Relaxed point defects in AlCaPrO4 (Cmcm)

Each is one defect in a periodic cell, named by the atoms that it adds and removes. Nearby atoms may have rearranged, and its site needn't be the most stable one. Unless it was free, the lattice is the bulk crystal's, which may come from another functional.

Al in place of one O atom (Al13Ca12O47Pr12, charge -1), loosely relaxed in r2SCAN:
84
Lattice="0 0 -10.4587 7.8362 6.0915 -5.2294 7.8362 -6.0915 -5.2294" pbc="T T T"
Al 10.478 -3.173 -17.01
Ca 13.077 -1.319 -17.034
O 10.499 -1.057 -17.015
Pr 10.446 1.332 -16.979
O 13.003 1.027 -16.94
O 9.176 -3.185 -15.694
O 9.151 3.061 -15.719
Ca 7.752 1.525 -14.578
Al 7.796 -3.265 -14.451
Pr 10.669 -1.28 -14.516
O 10.74 1.117 -14.467
O 13.123 -1.026 -14.372
Ca 13.064 1.296 -14.411
Al 10.477 3.054 -14.393
Pr 7.862 4.752 -14.358
O 7.949 -5.103 -14.34
Al 8.045 -0.847 -13.883
O 6.455 -3.229 -13.139
O 11.71 -3.045 -13.125
O 8.983 -2.692 -13.112
O 6.538 2.988 -13.091
O 9.099 2.955 -13.121
Pr 10.321 1.227 -11.877
Pr 7.832 -4.733 -11.767
Al 5.21 -3.071 -11.772
Al 10.418 -2.969 -11.795
Ca 2.644 -1.31 -11.803
Ca 13.034 -1.291 -11.792
O 2.636 0.992 -11.835
O 13.047 0.996 -11.834
Pr 5.325 1.256 -11.827
O 7.825 5.079 -11.84
O 5.182 -1.074 -11.693
Al 7.837 2.999 -11.73
O 10.585 -1.058 -11.619
Ca 7.781 -1.194 -11.35
O 7.816 1.129 -11.347
O 3.919 -2.973 -10.471
O 6.534 -3.046 -10.456
O 9.13 -3.014 -10.452
O 3.971 2.966 -10.515
O 11.755 2.971 -10.454
O 6.522 3.152 -10.471
O 9.181 3.161 -10.503
O 7.86 -5.044 -9.172
Ca 2.665 1.276 -9.184
Ca 12.944 1.283 -9.158
Al 5.238 3.054 -9.182
Al 10.439 3.067 -9.181
Pr 7.84 4.765 -9.184
Al 7.834 -3.056 -9.123
Pr 5.194 -1.349 -9.108
Pr 10.472 -1.341 -9.115
O 2.581 -1.052 -9.111
O 13.05 -1.052 -9.105
O 5.24 1.032 -9.14
O 10.409 1.026 -9.125
Ca 7.837 1.31 -9.057
O 7.823 -1.058 -9.03
O 6.505 -3.081 -7.853
O 6.505 3.071 -7.858
O 9.12 3.063 -7.881
O 9.148 -3.078 -7.838
O 3.89 -3.001 -7.816
O 11.714 3.038 -7.836
O 2.493 1.13 -6.666
Pr 7.848 -4.799 -6.606
Ca 7.842 -1.323 -6.563
O 7.777 1.104 -6.566
Pr 5.206 1.351 -6.554
Al 7.826 3.078 -6.579
O 7.85 5.049 -6.559
Al 5.188 -3.185 -6.544
Ca 2.624 -1.309 -6.546
O 5.201 -1.018 -6.518
O 6.523 -3.196 -5.279
O 3.907 3.02 -5.258
O 6.504 3.132 -5.263
Pr 5.177 -1.349 -3.952
O 5.155 1.06 -4.025
O 2.596 -1.017 -3.93
Ca 2.642 1.297 -3.94
Al 5.199 3.072 -3.944
O 3.919 3.015 -2.642

Al in place of one O atom (Al13Ca12O47Pr12, charge -3), loosely relaxed in r2SCAN:
84
Lattice="0 0 -10.4587 7.8362 6.0915 -5.2294 7.8362 -6.0915 -5.2294" pbc="T T T"
O 11.753 -2.959 -18.297
Al 10.474 -3.142 -17.008
Ca 13.015 -1.317 -16.966
O 10.468 -1.065 -17.006
O 12.975 0.996 -16.886
Pr 10.389 1.29 -16.934
O 9.189 -3.254 -15.712
O 9.158 3.068 -15.709
O 7.836 -5.131 -14.401
Al 7.836 -3.172 -14.376
Pr 10.489 -1.316 -14.417
O 13.091 -1.037 -14.369
O 10.729 1.141 -14.386
Ca 13.04 1.274 -14.387
Ca 7.83 1.732 -14.396
Al 10.497 3.106 -14.385
Pr 7.837 4.798 -14.386
Al 7.842 -0.714 -14.291
O 6.482 -3.286 -13.054
O 9.191 -3.288 -13.054
O 6.518 3.07 -13.063
O 9.152 3.065 -13.064
O 2.68 0.999 -11.883
O 12.993 0.999 -11.883
Pr 5.312 1.262 -11.865
Pr 10.358 1.26 -11.866
Al 5.203 -3.121 -11.763
Al 10.468 -3.119 -11.763
Ca 2.66 -1.307 -11.814
Ca 13.013 -1.307 -11.814
O 7.838 5.066 -11.792
Pr 7.836 -4.764 -11.739
O 5.193 -1.074 -11.717
O 10.479 -1.075 -11.717
Al 7.836 3.065 -11.711
Ca 7.834 -1.245 -11.629
O 7.834 1.153 -11.482
O 6.527 -3.065 -10.453
O 9.144 -3.064 -10.453
O 3.914 -2.967 -10.476
O 11.757 -2.967 -10.476
O 3.951 2.971 -10.481
O 11.721 2.97 -10.481
O 6.517 3.137 -10.454
O 9.155 3.136 -10.453
O 7.836 -5.049 -9.15
Pr 5.238 -1.333 -9.15
Pr 10.434 -1.333 -9.151
O 2.586 -1.02 -9.153
O 13.081 -1.02 -9.154
Ca 2.674 1.306 -9.153
Ca 12.998 1.306 -9.153
Al 5.227 3.064 -9.157
Al 10.446 3.062 -9.157
Al 7.836 -3.046 -9.148
O 7.835 -1.064 -9.146
O 5.28 1.026 -9.141
O 10.392 1.026 -9.14
Ca 7.835 1.321 -9.141
Pr 7.837 4.77 -9.148
O 6.518 3.123 -7.854
O 9.155 3.123 -7.853
O 6.526 -3.057 -7.85
O 9.145 -3.056 -7.849
O 3.918 -2.958 -7.838
O 3.94 2.994 -7.838
O 11.733 2.993 -7.837
O 7.835 1.142 -6.793
Pr 7.836 -4.764 -6.568
Ca 7.834 -1.26 -6.621
Al 7.836 3.056 -6.594
Al 5.198 -3.143 -6.549
Ca 2.657 -1.317 -6.506
O 5.205 -1.064 -6.548
Pr 5.282 1.291 -6.476
O 7.838 5.063 -6.515
O 2.699 0.996 -6.427
O 6.484 -3.253 -5.253
O 6.513 3.072 -5.252
Pr 5.183 -1.316 -3.958
O 2.581 -1.037 -3.91
O 4.949 1.142 -3.928
Ca 2.633 1.275 -3.929
Al 5.174 3.11 -3.927

Al in place of one O atom (Al13Ca12O47Pr12, charge +2, atomic moments summing to 0.5 μB), loosely relaxed in r2SCAN:
84
Lattice="0 0 -10.4587 7.8362 6.0915 -5.2294 7.8362 -6.0915 -5.2294" pbc="T T T"
Al 10.435 -2.986 -16.973
Ca 13.102 -1.299 -17.046
O 10.558 -1.035 -17.02
Pr 10.437 1.327 -16.967
O 12.995 1.018 -16.907
O 9.133 3.04 -15.684
O 8.971 -2.641 -15.581
O 8.09 -5.142 -14.384
Al 7.683 -3.458 -14.387
Al 8.304 -1.246 -14.358
Pr 10.952 -1.213 -14.39
O 13.223 -1.02 -14.385
O 10.65 1.128 -14.386
Ca 13.089 1.355 -14.386
Ca 7.785 1.497 -14.387
Al 10.474 3.083 -14.382
Pr 7.867 4.729 -14.378
O 8.956 -2.631 -13.166
O 6.464 -3.28 -13.1
O 6.517 3.05 -13.074
O 9.131 3.036 -13.084
O 13 1.016 -11.853
Al 5.2 -3.123 -11.768
Al 10.435 -2.98 -11.79
Ca 2.585 -1.299 -11.76
O 5.265 -1.054 -11.823
O 7.82 1.042 -11.761
Pr 5.223 1.327 -11.809
Pr 10.439 1.326 -11.803
Al 7.831 3.001 -11.756
O 7.818 5.049 -11.761
Pr 7.841 -4.791 -11.681
Ca 13.099 -1.299 -11.722
O 10.559 -1.034 -11.74
O 2.479 1.138 -11.644
Ca 7.748 -1.249 -11.522
O 3.912 -2.967 -10.479
O 6.524 -3.045 -10.459
O 9.127 -2.999 -10.477
O 3.925 3.032 -10.453
O 6.529 2.998 -10.463
O 11.722 3.016 -10.461
O 9.131 3.05 -10.464
O 7.874 -5.033 -9.153
O 2.606 -1.047 -9.151
O 5.201 1.015 -9.155
O 10.413 1.023 -9.153
Ca 2.681 1.249 -9.152
Ca 12.866 1.257 -9.153
Al 5.27 2.938 -9.154
Al 10.413 3.051 -9.153
Pr 7.834 4.733 -9.151
Al 7.834 -3.009 -9.15
Pr 5.181 -1.345 -9.147
Pr 10.473 -1.334 -9.147
O 13.043 -1.052 -9.15
O 7.81 -1.029 -9.148
Ca 7.86 1.31 -9.149
O 6.519 -3.046 -7.85
O 3.916 3.034 -7.86
O 3.909 -2.97 -7.824
O 9.122 -3 -7.819
O 6.524 3 -7.841
O 9.126 3.048 -7.846
O 11.717 3.019 -7.842
Ca 7.749 -1.257 -6.763
O 2.477 1.142 -6.661
Pr 7.839 -4.798 -6.632
Al 7.83 3.007 -6.55
Al 5.199 -3.128 -6.54
Ca 2.586 -1.299 -6.55
O 5.259 -1.051 -6.484
O 7.817 1.041 -6.537
Pr 5.222 1.329 -6.505
O 7.818 5.046 -6.545
O 6.472 -3.267 -5.219
O 3.903 3.012 -5.232
O 6.518 3.054 -5.23
Pr 5.113 -1.372 -3.924
O 2.61 -1.022 -3.926
O 5.205 1.023 -3.928
Ca 2.612 1.332 -3.923
Al 5.2 3.076 -3.923
O 3.899 3.009 -2.618

Al in place of one O atom (Al13Ca12O47Pr12, charge +4, atomic moments summing to 0.4 μB), loosely relaxed in r2SCAN:
84
Lattice="0 0 -10.4587 7.8362 6.0915 -5.2294 7.8362 -6.0915 -5.2294" pbc="T T T"
O 11.838 -2.837 -18.34
Al 10.511 -2.923 -17.057
O 10.438 -0.99 -16.964
O 13.038 1.087 -16.967
Pr 10.399 1.372 -16.951
Ca 13.081 -1.274 -16.923
O 9.058 -3.016 -15.78
O 11.733 -3.031 -15.712
O 9.138 3.103 -15.661
O 7.446 -5.023 -14.688
Al 7.809 -2.985 -14.407
Pr 10.406 -1.316 -14.413
O 7.786 -1.077 -14.443
O 13.026 -1.033 -14.387
O 10.43 1.053 -14.39
Ca 7.841 1.275 -14.36
Ca 13.064 1.322 -14.444
Al 10.496 3.032 -14.344
Pr 8.014 4.639 -14.223
O 9.104 -3.187 -13.161
O 6.47 -3.028 -13.133
O 6.563 3.098 -13.087
O 3.846 -2.934 -12.989
O 9.203 3.021 -13.01
O 11.811 2.967 -13.041
Ca 12.847 -1.491 -12.027
O 10.437 -1.022 -11.858
O 2.662 1.104 -11.869
Al 10.409 -3.13 -11.812
Ca 7.819 -1.252 -11.784
O 7.851 1.06 -11.786
Pr 5.22 1.367 -11.793
Pr 7.796 -4.727 -11.723
Al 5.208 -2.971 -11.722
Ca 2.676 -1.282 -11.716
O 5.232 -1.003 -11.736
Pr 10.433 1.356 -11.722
Al 7.838 2.974 -11.735
O 7.858 5.083 -11.742
O 13.214 1.087 -11.575
O 9.114 -2.98 -10.54
O 11.762 -3.009 -10.502
Al 14.173 0.119 -10.488
O 6.521 3.058 -10.465
O 3.927 -3.003 -10.414
O 6.519 -3.009 -10.444
O 9.139 3.048 -10.424
O 13.177 -0.845 -9.426
O 7.86 -5.017 -9.207
Al 7.855 -2.892 -9.203
Pr 10.459 -1.284 -9.239
O 7.837 -0.997 -9.184
O 5.206 1.052 -9.16
Ca 2.693 1.325 -9.186
Al 5.212 3.033 -9.187
Pr 7.794 4.771 -9.191
Pr 5.231 -1.301 -9.126
O 2.623 -1.027 -9.082
O 10.414 1.103 -9.063
Ca 7.835 1.317 -9.135
Al 10.404 3.181 -9.108
Ca 12.772 1.487 -8.803
O 9.248 -2.937 -7.966
O 3.867 2.999 -7.903
O 6.615 -2.998 -7.765
O 6.495 3.068 -7.833
O 9.085 3.256 -7.778
Pr 8.126 -4.625 -6.803
Ca 7.883 -1.203 -6.587
O 7.878 1.078 -6.58
Al 5.234 -3.013 -6.527
Ca 2.616 -1.264 -6.473
O 5.277 -1.064 -6.487
O 2.626 1.049 -6.505
Pr 5.213 1.317 -6.542
Al 7.794 2.969 -6.508
O 7.455 5.266 -6.282
O 3.996 -3.049 -5.154
O 6.546 2.969 -5.208
O 2.616 -1.003 -3.983
Ca 2.654 1.318 -4.012
Al 5.253 3.029 -3.959
Pr 5.188 -1.258 -3.901
O 5.178 1.08 -3.888

Al in place of one O atom (Al13Ca12O47Pr12, charge -2, atomic moments summing to 0.5 μB), relaxed in r2SCAN:
84
Lattice="0 0 -10.4587 7.8362 6.0915 -5.2294 7.8362 -6.0915 -5.2294" pbc="T T T"
O 11.754 -3.018 -18.3
Al 10.461 -3.114 -16.999
Ca 13.027 -1.306 -16.986
O 10.509 -1.068 -17.031
O 12.98 1.005 -16.885
Pr 10.396 1.287 -16.931
O 9.153 -3.161 -15.7
O 9.148 3.051 -15.702
O 7.875 -5.124 -14.406
Al 7.811 -3.226 -14.375
Pr 10.573 -1.295 -14.407
O 13.084 -1.031 -14.371
O 10.745 1.137 -14.388
Ca 13.056 1.287 -14.389
Ca 7.805 1.696 -14.412
Al 10.494 3.099 -14.384
Pr 7.848 4.791 -14.384
Al 7.907 -0.738 -14.313
O 6.479 -3.288 -13.069
O 9.156 -3.192 -13.062
O 9.14 3.036 -13.075
O 6.518 3.063 -13.066
O 13.001 1.008 -11.858
Pr 10.368 1.265 -11.859
Al 5.205 -3.118 -11.766
Al 10.459 -3.099 -11.767
Ca 2.644 -1.308 -11.807
Ca 13.026 -1.303 -11.793
O 5.213 -1.062 -11.751
O 2.638 1.015 -11.829
Pr 5.277 1.294 -11.815
O 7.842 5.062 -11.798
Pr 7.848 -4.765 -11.728
O 10.512 -1.076 -11.71
Al 7.829 3.049 -11.721
Ca 7.837 -1.259 -11.601
O 7.794 1.132 -11.511
O 6.53 -3.056 -10.456
O 3.913 -2.952 -10.479
O 11.755 -3.016 -10.465
O 3.94 2.978 -10.472
O 11.723 2.991 -10.473
O 6.511 3.138 -10.458
O 9.148 3.114 -10.459
O 9.145 -3.052 -10.45
O 7.846 -5.046 -9.153
Ca 2.645 1.31 -9.151
Ca 12.971 1.294 -9.157
Al 5.231 3.06 -9.155
Al 10.437 3.053 -9.157
Pr 7.84 4.768 -9.152
Al 7.838 -3.041 -9.146
Pr 5.231 -1.337 -9.148
Pr 10.449 -1.338 -9.147
O 7.835 -1.058 -9.142
O 2.577 -1.026 -9.143
O 13.061 -1.031 -9.143
O 5.271 1.031 -9.15
O 10.399 1.024 -9.149
Ca 7.839 1.315 -9.142
O 6.515 3.124 -7.856
O 9.149 3.104 -7.854
O 6.527 -3.057 -7.847
O 9.146 -3.053 -7.848
O 3.915 -2.96 -7.833
O 3.935 2.992 -7.839
O 11.731 2.997 -7.841
O 7.801 1.135 -6.764
Ca 7.837 -1.266 -6.653
Pr 7.846 -4.766 -6.572
Al 7.831 3.054 -6.592
Al 5.2 -3.136 -6.545
Ca 2.642 -1.315 -6.517
O 5.21 -1.053 -6.544
O 2.647 1.013 -6.467
Pr 5.263 1.306 -6.503
O 7.845 5.061 -6.523
O 6.511 3.082 -5.252
O 6.483 -3.235 -5.239
Pr 5.168 -1.348 -3.951
O 2.576 -1.033 -3.912
O 5.058 1.094 -3.928
Ca 2.649 1.283 -3.927
Al 5.186 3.098 -3.924

Al in place of one Ca atom (Al13Ca11O48Pr12, charge +1), loosely relaxed in r2SCAN:
84
Lattice="0 0 -10.4587 7.8362 6.0915 -5.2294 7.8362 -6.0915 -5.2294" pbc="T T T"
O 11.786 -2.979 -18.262
O 13.095 1.072 -17.059
Al 10.44 -3.036 -16.973
Ca 13.053 -1.273 -16.983
O 10.447 -1.018 -16.998
Pr 10.468 1.327 -17.026
O 11.73 -3.02 -15.672
O 9.096 -2.941 -15.664
O 9.042 2.735 -15.589
O 7.835 -5.065 -14.373
Al 7.836 -3.238 -14.381
Pr 10.452 -1.241 -14.385
O 13.066 -1.022 -14.381
O 7.835 -0.08 -14.378
O 10.752 1.052 -14.378
Ca 13.082 1.299 -14.382
Al 7.837 1.71 -14.379
Al 10.481 2.985 -14.381
Pr 7.837 4.77 -14.384
O 6.63 2.735 -13.173
O 9.042 2.737 -13.173
O 11.729 -3.017 -13.09
O 6.575 -2.941 -13.097
O 9.096 -2.94 -13.096
O 7.835 5.008 -11.876
Al 5.232 -3.036 -11.787
Al 10.44 -3.036 -11.787
Ca 2.618 -1.272 -11.773
Ca 13.054 -1.272 -11.772
O 5.224 -1.017 -11.768
O 10.446 -1.017 -11.767
Pr 7.836 -4.756 -11.724
Ca 7.836 -1.214 -11.744
O 2.575 1.071 -11.711
O 13.097 1.072 -11.711
Pr 5.202 1.327 -11.732
Pr 10.469 1.327 -11.733
Al 7.836 2.912 -11.728
O 7.836 1.037 -11.472
O 6.52 -3.053 -10.46
O 9.151 -3.053 -10.46
O 3.886 -2.982 -10.5
O 11.787 -2.981 -10.5
O 6.497 3.109 -10.484
O 9.175 3.11 -10.484
Al 7.836 -2.987 -9.151
Pr 5.226 -1.345 -9.157
Pr 10.446 -1.346 -9.156
O 2.484 -1.12 -9.152
O 7.836 -1.076 -9.151
O 13.188 -1.121 -9.151
Ca 2.653 1.303 -9.155
Ca 7.836 1.254 -9.151
Ca 13.018 1.302 -9.154
Al 5.2 3.13 -9.151
Al 10.472 3.129 -9.151
Pr 7.836 4.741 -9.155
O 7.838 -5.075 -9.143
O 5.177 1.031 -9.148
O 10.496 1.031 -9.148
O 9.151 -3.05 -7.842
O 3.886 -2.979 -7.804
O 6.521 -3.05 -7.842
O 6.496 3.112 -7.818
O 9.176 3.111 -7.818
O 7.836 1.036 -6.83
Pr 7.836 -4.755 -6.565
Ca 7.836 -1.213 -6.553
O 2.577 1.072 -6.601
Pr 5.203 1.327 -6.567
Al 7.836 2.911 -6.575
Al 5.232 -3.035 -6.515
Ca 2.619 -1.272 -6.525
O 5.224 -1.017 -6.54
O 7.835 5.008 -6.434
O 3.943 -3.019 -5.213
O 6.575 -2.94 -5.205
O 6.631 2.734 -5.129
Pr 5.219 -1.239 -3.927
O 2.604 -1.022 -3.922
O 4.923 1.052 -3.919
Ca 2.593 1.299 -3.924
Al 5.192 2.985 -3.922
O 3.943 -3.017 -2.631

Al in place of one Ca atom (Al13Ca11O48Pr12, charge +2, atomic moments summing to 0.9 μB), loosely relaxed in r2SCAN:
84
Lattice="0 0 -10.4587 7.8362 6.0915 -5.2294 7.8362 -6.0915 -5.2294" pbc="T T T"
O 11.784 -2.978 -18.26
Al 10.438 -3.031 -16.974
Ca 13.048 -1.275 -16.988
O 10.451 -1.016 -16.992
O 13.103 1.074 -17.049
Pr 10.499 1.324 -17.01
O 11.734 -3.024 -15.673
O 9.096 -2.935 -15.665
O 9.045 2.752 -15.592
O 7.835 -5.058 -14.381
Al 7.836 -3.234 -14.38
Pr 10.476 -1.258 -14.381
O 13.08 -1.042 -14.381
O 7.836 0.008 -14.392
O 10.755 1.048 -14.378
Ca 13.086 1.303 -14.38
Al 7.836 1.801 -14.381
Al 10.488 2.991 -14.381
Pr 7.835 4.796 -14.381
O 6.627 2.751 -13.171
O 9.045 2.751 -13.171
O 11.734 -3.022 -13.088
O 6.575 -2.933 -13.096
O 9.096 -2.933 -13.096
O 7.835 4.992 -11.864
Al 5.234 -3.031 -11.786
Al 10.438 -3.031 -11.786
Ca 2.624 -1.275 -11.772
Ca 13.049 -1.275 -11.771
O 5.221 -1.016 -11.766
O 10.451 -1.016 -11.766
Pr 7.836 -4.752 -11.725
Ca 7.836 -1.277 -11.711
O 2.569 1.074 -11.712
O 13.103 1.074 -11.713
Pr 5.175 1.323 -11.75
Pr 10.498 1.323 -11.749
Al 7.836 2.957 -11.741
O 7.837 1.02 -11.533
O 3.888 -2.979 -10.5
O 6.526 -3.041 -10.46
O 9.146 -3.041 -10.46
O 11.784 -2.978 -10.5
O 6.506 3.073 -10.486
O 9.167 3.073 -10.487
O 7.836 -5.078 -9.152
Al 7.836 -2.993 -9.151
Pr 5.2 -1.344 -9.151
Pr 10.47 -1.343 -9.151
O 2.479 -1.118 -9.152
O 7.835 -1.056 -9.153
O 13.191 -1.118 -9.151
Ca 2.655 1.3 -9.151
Ca 7.837 1.261 -9.153
Ca 13.016 1.3 -9.151
Al 5.208 3.1 -9.151
Al 10.464 3.099 -9.151
Pr 7.836 4.731 -9.153
O 5.182 1.03 -9.149
O 10.491 1.03 -9.149
O 3.887 -2.977 -7.801
O 6.526 -3.039 -7.842
O 9.146 -3.039 -7.842
O 6.506 3.074 -7.816
O 9.167 3.073 -7.816
O 7.837 1.021 -6.769
Pr 7.835 -4.752 -6.581
Ca 7.836 -1.278 -6.589
O 2.57 1.074 -6.591
Pr 5.174 1.325 -6.551
Al 7.836 2.958 -6.562
Al 5.234 -3.031 -6.516
Ca 2.624 -1.275 -6.53
O 5.22 -1.016 -6.534
O 7.836 4.992 -6.444
O 3.939 -3.023 -5.214
O 6.576 -2.934 -5.207
O 6.627 2.751 -5.133
Pr 5.195 -1.258 -3.922
O 2.591 -1.042 -3.922
O 4.917 1.049 -3.92
Ca 2.586 1.303 -3.92
Al 5.185 2.991 -3.922
O 3.938 -3.022 -2.629

Ca in place of one Pr atom (Al32Ca33O128Pr31, charge -1), relaxed in r2SCAN:
224
Lattice="10.4482 0 -10.4587 10.4482 0 10.4587 10.4482 -12.1829 0" pbc="T T T"
O 20.897 -11.14 -9.152
O 15.672 -7.126 -9.152
Ca 15.685 -4.782 -9.151
Al 13.06 -3.004 -9.151
Pr 10.448 -1.33 -9.151
O 16.979 -9.125 -7.843
O 19.591 -9.129 -7.844
O 11.753 -3.042 -7.844
O 14.363 -3.038 -7.843
O 18.284 -11.131 -6.538
O 23.508 -11.131 -6.538
Pr 20.896 -10.838 -6.538
Al 18.285 -9.159 -6.537
Ca 15.674 -7.379 -6.538
O 13.06 -7.12 -6.534
O 18.288 -7.118 -6.536
O 15.665 -5.043 -6.534
Pr 13.06 -4.748 -6.537
Pr 18.298 -4.737 -6.55
Al 10.448 -3.072 -6.537
Al 15.673 -3.071 -6.537
Ca 7.836 -1.291 -6.537
Ca 13.06 -1.291 -6.537
O 10.448 -1.025 -6.546
O 14.366 -9.131 -5.229
O 16.978 -9.129 -5.23
O 19.59 -9.129 -5.229
O 22.203 -9.129 -5.229
O 9.141 -3.038 -5.232
O 11.755 -3.038 -5.232
O 14.367 -3.039 -5.228
O 16.979 -3.037 -5.23
O 15.673 -11.14 -3.923
O 20.897 -11.139 -3.934
O 26.121 -11.141 -3.923
Ca 18.287 -10.88 -3.919
Ca 23.506 -10.88 -3.919
Al 15.672 -9.097 -3.922
Al 20.896 -9.106 -3.918
Pr 13.057 -7.42 -3.921
Pr 18.288 -7.42 -3.921
O 10.448 -7.129 -3.924
O 15.672 -7.129 -3.922
O 20.897 -7.129 -3.921
O 13.061 -5.052 -3.927
O 18.284 -5.052 -3.918
Ca 10.448 -4.78 -3.907
Ca 15.672 -4.787 -3.922
Ca 20.896 -4.78 -3.936
Al 7.837 -3.002 -3.92
Al 13.06 -3.002 -3.92
Al 18.285 -3.003 -3.924
Pr 5.224 -1.33 -3.921
Pr 10.448 -1.327 -3.916
Pr 15.672 -1.33 -3.921
O 7.834 -1.034 -3.93
O 13.062 -1.034 -3.93
O 11.754 -9.129 -2.615
O 14.366 -9.129 -2.614
O 16.979 -9.13 -2.615
O 19.591 -9.135 -2.613
O 22.202 -9.135 -2.613
O 24.814 -9.131 -2.615
O 6.531 -3.037 -2.614
O 9.143 -3.043 -2.619
O 11.754 -3.043 -2.619
O 14.366 -3.037 -2.614
O 16.978 -3.038 -2.615
O 19.589 -3.038 -2.612
O 10.448 -1.028 -1.368
O 13.06 -11.131 -1.305
O 18.283 -11.133 -1.306
O 23.509 -11.133 -1.306
O 28.732 -11.131 -1.305
Pr 20.896 -10.865 -1.281
Pr 15.674 -10.839 -1.305
Pr 26.119 -10.839 -1.306
Al 13.059 -9.159 -1.307
Al 18.285 -9.166 -1.307
Al 23.507 -9.166 -1.307
Ca 10.448 -7.375 -1.303
Ca 15.671 -7.379 -1.306
Ca 20.896 -7.388 -1.306
O 7.839 -7.118 -1.307
O 13.057 -7.118 -1.307
O 18.284 -7.12 -1.308
O 23.508 -7.12 -1.308
O 10.448 -5.036 -1.303
O 15.68 -5.043 -1.31
O 20.896 -5.043 -1.305
Pr 7.85 -4.737 -1.296
Pr 13.046 -4.737 -1.296
Pr 18.284 -4.748 -1.309
Pr 23.508 -4.748 -1.309
Al 5.225 -3.072 -1.307
Al 15.671 -3.072 -1.307
Al 20.896 -3.072 -1.307
Al 10.448 -3.025 -1.288
Ca 2.612 -1.291 -1.307
Ca 7.855 -1.289 -1.282
Ca 13.042 -1.289 -1.283
Ca 18.284 -1.291 -1.307
O 5.218 -1.026 -1.308
O 15.678 -1.026 -1.308
O 9.143 -9.129 0
O 11.753 -9.129 0
O 14.365 -9.125 -0.001
O 16.977 -9.13 -0.001
O 19.589 -9.128 0
O 22.204 -9.128 0
O 24.816 -9.13 -0.001
O 27.428 -9.125 -0.001
O 3.915 -3.038 -0.001
O 6.526 -3.048 0.002
O 9.133 -3.021 -0.006
O 11.763 -3.021 -0.006
O 14.37 -3.048 0.001
O 16.981 -3.038 -0.001
O 19.591 -3.042 0.001
O 22.202 -3.042 0.001
O 15.656 -11.135 1.307
O 20.897 -11.149 1.307
O 26.138 -11.135 1.307
Ca 13.06 -10.878 1.308
Ca 18.309 -10.901 1.308
Ca 23.483 -10.901 1.308
Ca 28.732 -10.878 1.308
Al 10.448 -9.093 1.307
Al 15.672 -9.097 1.307
Al 20.896 -9.118 1.307
Al 26.121 -9.097 1.307
Pr 7.843 -7.414 1.308
Pr 13.054 -7.414 1.308
Pr 18.287 -7.424 1.308
Pr 23.506 -7.424 1.308
O 10.448 -7.124 1.307
O 15.672 -7.126 1.307
O 20.897 -7.131 1.307
O 7.841 -5.056 1.307
O 13.055 -5.055 1.307
O 18.287 -5.052 1.307
O 23.507 -5.052 1.307
Ca 15.659 -4.781 1.308
Ca 20.896 -4.79 1.308
Ca 10.448 -4.731 1.307
Al 7.854 -2.961 1.307
Al 13.042 -2.961 1.307
Al 18.285 -3.004 1.307
Pr 5.231 -1.327 1.308
Ca 10.449 -1.335 1.307
Pr 15.665 -1.327 1.308
O 2.599 -1.035 1.307
O 7.761 -1.028 1.307
O 13.135 -1.028 1.307
O 18.298 -1.035 1.307
O 11.753 -9.129 2.615
O 14.365 -9.125 2.616
O 16.977 -9.13 2.616
O 19.589 -9.128 2.615
O 22.204 -9.128 2.615
O 24.816 -9.13 2.616
O 6.526 -3.048 2.613
O 9.134 -3.021 2.621
O 11.763 -3.021 2.621
O 14.371 -3.048 2.613
O 16.981 -3.038 2.616
O 19.591 -3.042 2.614
O 18.283 -11.133 3.921
O 23.509 -11.133 3.921
Pr 20.896 -10.865 3.895
Pr 15.674 -10.839 3.919
Pr 26.119 -10.839 3.919
Al 13.059 -9.159 3.922
Al 18.286 -9.166 3.922
Al 23.507 -9.166 3.922
Ca 10.448 -7.375 3.917
Ca 15.671 -7.379 3.921
Ca 20.896 -7.388 3.921
O 13.057 -7.118 3.923
O 18.284 -7.12 3.925
O 10.448 -5.036 3.918
O 15.68 -5.043 3.925
O 20.896 -5.043 3.921
Pr 13.046 -4.737 3.909
Pr 18.284 -4.748 3.922
Al 15.671 -3.072 3.922
Al 10.448 -3.026 3.903
Ca 7.855 -1.289 3.897
Ca 13.042 -1.289 3.897
O 5.218 -1.026 3.924
O 15.678 -1.026 3.924
O 10.448 -1.028 3.984
O 14.366 -9.129 5.229
O 16.978 -9.13 5.23
O 19.591 -9.135 5.228
O 22.202 -9.135 5.228
O 9.143 -3.043 5.233
O 11.753 -3.044 5.234
O 14.366 -3.037 5.229
O 16.978 -3.038 5.23
O 20.897 -11.139 6.547
Ca 18.287 -10.88 6.534
Ca 23.506 -10.88 6.534
Al 15.672 -9.097 6.537
Al 20.896 -9.106 6.532
Pr 13.057 -7.42 6.537
Pr 18.288 -7.42 6.538
O 15.672 -7.129 6.536
O 13.061 -5.052 6.541
O 18.284 -5.052 6.531
Ca 15.672 -4.787 6.537
Al 13.06 -3.003 6.535
Pr 10.448 -1.327 6.532
O 7.834 -1.034 6.544
O 13.062 -1.034 6.544
O 16.978 -9.129 7.844
O 19.59 -9.129 7.843
O 11.755 -3.038 7.847
O 14.367 -3.039 7.843
O 15.665 -5.043 9.149
Pr 20.896 -10.838 9.151
Al 18.285 -9.159 9.151
Ca 15.674 -7.379 9.152
O 10.448 -1.025 9.162
